Relaxed structures from a DFT study of the aqueous equilibrium [Zn(H2O)6]²⁺ + N2H4 ⇌ [Zn(N2H4)(H2O)5]²⁺ + H2O; ligand, in any protonation state: hydrazine

They can include metastable forms and fragments. Learned potentials proposed many of the starting structures.

A dissolved species (14 H, 2 N, 5 O and 1 Zn atoms, charge +2, singlet), relaxed in B3LYP-D4 in a continuum of water:
22
pbc="F F F"
Zn 0.162 -0.253 0.336
N -0.89 1.529 -0.171
N -0.743 1.799 -1.578
H -0.423 2.286 0.338
H -1.874 1.549 0.119
H -1.151 2.71 -1.806
H 0.96 1.063 -1.649
O 1.558 0.428 -1.171
O -0.941 -1.384 -1.14
O 1.37 0.663 1.86
O 1.295 -2.013 0.725
O -1.218 -0.839 1.854
H -1.285 1.094 -2.084
H 1.83 -0.233 -1.826
H -0.418 -1.665 -1.909
H -1.345 -2.197 -0.795
H 0.868 1.038 2.602
H 1.931 1.387 1.537
H 2.2 -1.846 1.034
H 1.386 -2.61 -0.036
H -1.117 -1.762 2.139
H -2.155 -0.743 1.62

A dissolved species (12 H, 2 N, 4 O and 1 Zn atoms, charge +2, singlet), relaxed in B3LYP-D4 in a continuum of water:
19
pbc="F F F"
Zn 0.316 -0.262 -0.315
N -0.271 0.677 1.439
N -1.513 1.387 1.251
H -0.304 0.057 2.258
H 0.454 1.375 1.639
H -2.26 0.689 1.196
H -1.706 1.965 2.074
O 1.232 -1.915 0.646
O 2.058 0.181 -1.3
O -0.625 1.386 -1.314
O -0.839 -1.599 -1.354
H -1.078 -2.417 -0.887
H 2.885 -0.064 -0.852
H 1.849 -1.691 1.362
H -1.233 1.17 -2.039
H 2.164 1.106 -1.578
H -1.666 -1.246 -1.722
H 1.722 -2.518 0.062
H -1.185 1.722 -0.567

A dissolved species (14 H, 2 N, 5 O and 1 Zn atoms, charge +2, singlet), relaxed in B3LYP-D4 in a continuum of water:
22
pbc="F F F"
Zn -0.156 -0.3 -0.234
N -0.084 1.093 1.377
N 0.891 2.114 1.09
H 0.065 0.677 2.303
H -1.003 1.544 1.406
H 0.855 2.846 1.806
H 1.815 1.681 1.151
O -2.255 -0.051 -0.628
O 0.245 1.436 -1.455
O 1.963 -0.675 -0.018
O -0.108 -1.552 -1.954
O -0.56 -1.994 1.008
H 2.491 -0.55 -0.824
H 0.592 2.037 -0.743
H -2.484 0.831 -0.965
H -0.969 -1.924 -2.208
H -1.108 -2.68 0.591
H 0.963 1.339 -2.101
H -0.993 -1.801 1.856
H 0.495 -2.31 -1.89
H -2.83 -0.188 0.144
H 2.174 -1.572 0.289

A dissolved species (12 H, 2 N, 4 O and 1 Zn atoms, charge +2, singlet), relaxed in B3LYP-D4 in a continuum of water:
19
pbc="F F F"
Zn 0.144 -0.313 0.384
N -0.578 0.331 -1.448
N -0.382 1.752 -1.603
H -1.59 0.163 -1.422
H -0.221 -0.196 -2.255
H -0.887 2.079 -2.432
H 0.614 1.905 -1.783
O 2.1 -0.074 0.937
O -0.978 -1.119 1.899
O 0.652 -2.257 -0.298
O -0.275 1.663 1.113
H 2.769 -0.48 0.36
H 2.393 0.84 1.091
H -1.392 -1.979 1.716
H -1.678 -0.556 2.272
H -0.024 -2.703 -0.836
H 0.895 -2.897 0.393
H -0.49 2.102 0.249
H -1.072 1.739 1.663

A dissolved species with 12 outer waters (38 H, 2 N, 17 O and 1 Zn atoms, charge +2, singlet), relaxed in B3LYP-D4 in a continuum of water:
58
pbc="F F F"
Zn 0.16 0.241 0.025
N 0.389 1.673 1.563
N 1.532 2.506 1.282
H 0.437 1.266 2.506
H -0.434 2.292 1.553
H 1.627 3.226 2.004
H 2.362 1.913 1.331
O -2.011 0.634 -0.097
O 0.755 2.001 -1.276
O 2.253 -0.187 0.112
O 0.017 -0.817 -1.781
O -0.42 -1.45 1.223
H 2.645 0.02 -0.77
H 1.205 2.497 -0.542
H -2.137 1.538 -0.486
H -0.906 -1.12 -1.934
H -0.728 -2.231 0.694
H 1.469 1.658 -1.855
H -1.199 -1.138 1.746
H 0.55 -1.643 -1.701
H -2.33 0.653 0.828
H 2.526 -1.106 0.341
O -2.651 -1.524 -1.651
H -2.673 -0.717 -1.085
H -3.355 -1.426 -2.31
O -1.257 -3.498 -0.361
H -1.904 -2.961 -0.874
H -1.755 -4.238 0.018
O -1.812 3.052 -1.234
H -2.276 3.419 -2.023
H -0.896 2.826 -1.504
O -1.712 3.835 1.409
H -1.826 3.649 0.448
H -2.554 3.576 1.811
O -2.246 -0.035 2.664
H -1.546 0.113 3.344
H -3.001 -0.415 3.137
O 1.336 -2.124 3.162
H 1.029 -2.905 3.648
H 0.652 -1.963 2.463
O 1.329 -3.234 -1.387
H 0.449 -3.542 -1.08
H 1.864 -3.131 -0.57
O 2.888 0.548 -2.448
H 3.754 0.909 -2.688
H 2.82 -0.325 -2.913
O 0.052 0.204 4.187
H 0.572 -0.613 4.023
H 0.135 0.389 5.134
O 2.843 -2.74 0.914
H 2.447 -2.65 1.813
H 3.763 -3.013 1.044
O 2.698 -1.972 -3.519
H 2.174 -2.028 -4.333
H 2.192 -2.492 -2.858
O -3.219 4.086 -3.356
H -3.167 3.55 -4.163
H -2.912 4.965 -3.63
